Relaxed point defects in Na2Li8O5 (I4/mmm)

Each is one defect in a periodic cell, named by the atoms that it adds and removes. Nearby atoms may have rearranged, and its site needn't be the most stable one. Unless it was free, the lattice is the bulk crystal's, which may come from another functional.

Mg in place of one Li atom (Li63MgNa16O40, charge +1), relaxed in r2SCAN:
120
Lattice="6.533 -6.533 0 6.533 6.533 0 4.8998 1.6333 12.2734" pbc="T T T"
O 3.276 -3.269 0.009
O 9.793 -3.269 0.01
O 3.26 0.002 0.009
O 6.534 -0.001 0.009
O 9.809 0.003 0.01
O 6.534 3.268 0.009
Li 6.533 -4.9 0.972
Li 4.901 -3.243 1.119
Li 8.166 -3.243 1.117
Li 3.267 -1.633 1.137
Li 6.534 -1.62 1.128
Li 9.8 -1.633 1.136
Li 1.633 -0.023 1.118
Li 4.899 0.004 1.14
Li 8.168 0.004 1.141
Li 11.434 -0.023 1.117
Li 3.276 1.633 1.129
Li 6.533 1.634 1.141
Li 9.792 1.634 1.128
Li 4.899 3.263 1.143
Li 8.168 3.264 1.139
Li 6.534 4.887 1.13
O 8.143 -4.898 2.296
O 4.895 -1.637 2.292
O 8.171 -1.636 2.292
O 11.429 -1.628 2.292
O 4.893 1.634 2.297
O 8.175 1.635 2.296
O 11.458 1.634 2.296
O 8.172 4.905 2.292
Li 8.26 -3.197 3.414
Li 6.532 -1.623 3.395
Li 9.801 -1.632 3.418
Li 11.341 -0.066 3.414
Li 4.907 -0.001 3.417
Li 8.16 0.001 3.416
Li 3.295 1.635 3.421
Li 6.535 1.634 3.412
Li 9.774 1.633 3.42
Mg 13.067 1.634 3.402
Li 4.909 3.27 3.419
Li 8.161 3.268 3.416
Li 11.341 3.335 3.415
Li 6.535 4.891 3.395
Li 9.801 4.9 3.419
Li 8.261 6.467 3.414
O 6.534 -3.294 4.497
O 9.803 -3.262 4.537
O 3.27 0 4.538
O 6.534 -0.015 4.534
O 9.798 0 4.537
O 13.068 0.029 4.497
O 6.536 3.285 4.534
O 9.801 3.267 4.539
Na 4.897 -1.617 5.396
Na 8.157 -1.606 5.384
Na 11.437 -1.643 5.392
Na 4.932 1.637 5.374
Na 8.156 1.635 5.377
Na 8.175 4.874 5.392
Na 8.305 -4.897 5.455
Na 11.306 1.63 5.462
Na 9.817 -3.24 6.927
Na 6.53 0.007 6.921
Na 9.778 -0.034 6.936
Na 13.077 0.013 6.916
Na 6.547 3.26 6.92
Na 9.786 3.28 6.946
Na 13.074 3.252 6.916
Na 9.823 6.516 6.934
O 8.166 -1.639 7.731
O 11.437 -1.628 7.729
O 4.901 1.632 7.729
O 8.17 1.63 7.734
O 11.434 1.633 7.744
O 14.703 1.631 7.741
O 8.168 4.905 7.733
O 11.437 4.892 7.736
Li 11.439 -3.267 8.832
Li 9.803 -4.901 8.852
Li 8.167 -3.269 8.858
Li 6.535 -1.638 8.858
Li 9.8 -1.633 8.866
Li 13.069 -1.628 8.85
Li 4.905 -0.002 8.864
Li 8.163 -0.001 8.866
Li 11.436 0.002 8.859
Li 14.702 0.001 8.863
Li 6.536 1.631 8.853
Li 9.799 1.63 8.862
Li 13.069 1.633 8.87
Li 8.165 3.266 8.864
Li 11.436 3.265 8.868
Li 9.802 4.9 8.873
O 9.805 -3.266 9.974
O 6.536 -0.002 9.985
O 9.799 -0.003 9.986
O 13.069 0 9.987
O 6.534 3.266 9.973
O 9.799 3.266 9.988
O 13.07 3.265 9.991
O 9.802 6.531 9.986
Li 11.435 -3.266 11.052
Li 9.798 -1.631 11.118
Li 13.071 -1.63 11.112
Li 8.167 -0.001 11.128
Li 11.434 0.004 11.119
Li 14.701 0 11.127
Li 6.538 1.63 11.113
Li 9.8 1.634 11.129
Li 13.068 1.635 11.133
Li 16.332 1.63 11.113
Li 8.167 3.267 11.124
Li 11.434 3.266 11.131
Li 14.702 3.266 11.122
Li 9.801 4.898 11.134
Li 13.068 4.897 11.128
Li 11.435 6.527 11.121
O 11.434 -1.634 12.263
O 4.902 1.634 12.263

Mg in place of one Li atom (Li63MgNa16O40, charge -1), loosely relaxed in r2SCAN:
120
Lattice="6.533 -6.533 0 6.533 6.533 0 4.8998 1.6333 12.2734" pbc="T T T"
O 3.281 -3.275 0.002
O 3.264 -0.001 0.001
O 6.538 -0.003 0.001
O 9.815 -0.002 0.001
O 3.264 3.258 0.002
O 6.54 3.261 0.003
Li 6.538 -4.904 0.989
Li 4.91 -3.251 1.12
Li 8.167 -3.25 1.115
Li 3.273 -1.638 1.126
Li 6.539 -1.625 1.115
Li 9.805 -1.638 1.124
Li 1.635 -0.025 1.116
Li 4.9 0.003 1.128
Li 8.178 0.002 1.129
Li 11.444 -0.025 1.115
Li 3.269 1.628 1.125
Li 6.539 1.629 1.133
Li 9.808 1.627 1.123
Li 4.899 3.256 1.134
Li 8.179 3.256 1.129
Li 6.54 4.881 1.118
O 8.143 -4.905 2.248
O 4.896 -1.625 2.233
O 8.181 -1.624 2.234
O 11.428 -1.65 2.234
O 4.899 1.63 2.248
O 8.178 1.627 2.245
O 11.464 1.627 2.248
O 8.184 4.884 2.236
Li 8.253 -3.188 3.384
Li 6.538 -1.598 3.355
Li 9.805 -1.638 3.392
Li 11.354 -0.089 3.385
Li 4.908 0 3.384
Li 8.167 0.001 3.39
Li 3.288 1.632 3.399
Li 6.539 1.631 3.389
Li 9.788 1.628 3.398
Mg 13.07 1.635 3.413
Li 4.911 3.257 3.393
Li 8.168 3.254 3.384
Li 11.356 3.347 3.392
Li 6.541 4.855 3.354
Li 9.806 4.896 3.394
Li 8.257 6.447 3.389
O 6.54 -3.229 4.358
O 13.072 -0.047 4.353
O 9.824 -3.263 4.469
O 3.299 -0.008 4.47
O 6.532 0.012 4.471
O 9.783 -0.012 4.469
O 6.546 3.249 4.474
O 9.777 3.269 4.469
Na 11.468 -1.652 5.377
Na 4.919 -1.628 5.376
Na 8.139 -1.62 5.371
Na 4.92 1.642 5.369
Na 8.16 1.622 5.368
Na 8.163 4.889 5.379
Na 8.35 -4.906 5.507
Na 11.233 1.635 5.51
Na 9.818 -3.24 6.938
Na 6.533 -0.005 6.915
Na 9.782 -0.041 6.948
Na 13.084 0.031 6.913
Na 13.063 3.242 6.926
Na 6.55 3.264 6.921
Na 9.795 3.303 6.965
Na 9.834 6.486 6.954
O 8.177 -1.626 7.807
O 11.433 -1.648 7.803
O 4.919 1.626 7.785
O 8.161 1.627 7.788
O 8.181 4.881 7.812
O 11.433 4.909 7.814
O 11.416 1.628 7.859
O 14.729 1.631 7.854
Li 9.816 -4.905 8.882
Li 8.174 -3.268 8.886
Li 11.445 -3.274 8.859
Li 6.539 -1.642 8.878
Li 9.805 -1.636 8.901
Li 13.073 -1.631 8.869
Li 4.912 -0.003 8.889
Li 8.166 -0.003 8.888
Li 11.437 -0.007 8.884
Li 14.708 -0.006 8.886
Li 6.54 1.628 8.877
Li 9.795 1.629 8.891
Li 13.073 1.63 8.902
Li 8.166 3.257 8.889
Li 11.438 3.264 8.892
Li 9.806 4.897 8.915
O 9.816 -3.268 10.019
O 6.542 -0.002 10.023
O 9.796 -0.006 10.031
O 13.074 -0.009 10.029
O 6.538 3.258 10.013
O 9.797 3.264 10.035
O 13.074 3.268 10.034
O 9.813 6.526 10.033
Li 11.441 -3.269 11.074
Li 9.804 -1.636 11.135
Li 13.075 -1.636 11.122
Li 8.172 -0.005 11.138
Li 11.438 0 11.126
Li 14.706 -0.004 11.134
Li 6.542 1.626 11.126
Li 9.804 1.63 11.138
Li 13.074 1.63 11.14
Li 16.337 1.628 11.125
Li 8.169 3.264 11.134
Li 11.439 3.262 11.139
Li 14.709 3.262 11.131
Li 9.805 4.893 11.149
Li 13.074 4.894 11.135
Li 11.442 6.524 11.131
O 11.439 -1.637 12.257
O 4.907 1.628 12.257

Mg in place of one Li atom (Li63MgNa16O40, atomic moments summing to 0.5 μB), loosely relaxed in r2SCAN:
120
Lattice="6.533 -6.533 0 6.533 6.533 0 4.8998 1.6333 12.2734" pbc="T T T"
O 3.275 -3.27 0.005
O 9.794 -3.27 0.005
O 3.26 0.003 0.004
O 6.534 0 0.005
O 9.808 0.003 0.004
O 6.534 3.267 0.006
Li 6.534 -4.9 0.973
Li 4.903 -3.246 1.12
Li 8.165 -3.244 1.117
Li 3.267 -1.633 1.132
Li 6.534 -1.62 1.124
Li 9.799 -1.633 1.131
Li 1.632 -0.021 1.117
Li 4.897 0.005 1.136
Li 8.171 0.005 1.136
Li 11.436 -0.021 1.117
Li 3.269 1.633 1.129
Li 6.534 1.634 1.139
Li 9.8 1.633 1.128
Li 4.897 3.262 1.14
Li 8.171 3.262 1.135
Li 6.534 4.887 1.126
O 8.139 -4.9 2.268
O 4.892 -1.63 2.262
O 8.174 -1.628 2.264
O 11.425 -1.637 2.264
O 4.894 1.635 2.272
O 8.174 1.633 2.27
O 11.463 1.634 2.27
O 8.174 4.897 2.264
Li 8.258 -3.191 3.4
Li 6.532 -1.61 3.379
Li 9.8 -1.632 3.409
Li 11.342 -0.075 3.4
Li 4.908 0.001 3.4
Li 8.16 0.003 3.407
Li 3.29 1.634 3.411
Li 6.535 1.636 3.403
Li 9.778 1.633 3.41
Mg 13.068 1.635 3.408
Li 4.909 3.266 3.411
Li 8.16 3.264 3.401
Li 11.343 3.342 3.407
Li 6.534 4.878 3.38
Li 9.801 4.9 3.408
Li 8.26 6.458 3.405
O 6.538 -3.26 4.427
O 13.064 -0.004 4.423
O 9.812 -3.26 4.506
O 3.29 -0.004 4.506
O 6.529 0.002 4.505
O 9.788 -0.003 4.507
O 6.541 3.269 4.51
O 9.781 3.271 4.506
Na 4.907 -1.627 5.394
Na 8.14 -1.606 5.387
Na 11.45 -1.641 5.394
Na 4.925 1.638 5.374
Na 8.161 1.626 5.377
Na 8.166 4.888 5.391
Na 8.312 -4.913 5.465
Na 11.29 1.645 5.47
Na 9.82 -3.242 6.929
Na 6.534 -0.001 6.917
Na 9.776 -0.037 6.941
Na 13.081 0.018 6.908
Na 13.065 3.247 6.917
Na 6.543 3.267 6.922
Na 9.814 6.519 6.936
Na 9.799 3.283 6.951
O 8.17 -1.633 7.772
O 11.431 -1.636 7.768
O 4.91 1.63 7.757
O 8.162 1.632 7.761
O 11.423 1.628 7.799
O 14.714 1.635 7.795
O 8.177 4.892 7.773
O 11.429 4.906 7.775
Li 11.44 -3.269 8.843
Li 9.806 -4.9 8.865
Li 8.169 -3.268 8.872
Li 6.534 -1.638 8.866
Li 9.801 -1.633 8.883
Li 13.07 -1.628 8.857
Li 4.906 0 8.875
Li 8.163 -0.001 8.875
Li 11.434 -0.001 8.872
Li 14.703 0.001 8.872
Li 6.536 1.632 8.864
Li 9.796 1.631 8.874
Li 13.069 1.634 8.885
Li 8.165 3.263 8.875
Li 11.435 3.265 8.877
Li 9.802 4.901 8.892
O 9.808 -3.266 9.998
O 6.537 0.001 10.004
O 9.795 -0.002 10.01
O 13.07 -0.003 10.009
O 6.534 3.264 9.994
O 9.796 3.267 10.012
O 13.07 3.27 10.014
O 9.806 6.531 10.01
Li 11.436 -3.265 11.06
Li 9.799 -1.632 11.126
Li 13.071 -1.631 11.117
Li 8.167 -0.001 11.133
Li 11.435 0.005 11.123
Li 14.702 0 11.13
Li 6.538 1.631 11.118
Li 9.8 1.634 11.134
Li 13.069 1.634 11.135
Li 16.332 1.631 11.119
Li 8.166 3.267 11.128
Li 11.434 3.266 11.135
Li 14.704 3.266 11.126
Li 9.801 4.898 11.14
Li 13.069 4.898 11.132
Li 11.436 6.528 11.126
O 11.435 -1.632 12.258
O 4.902 1.632 12.258
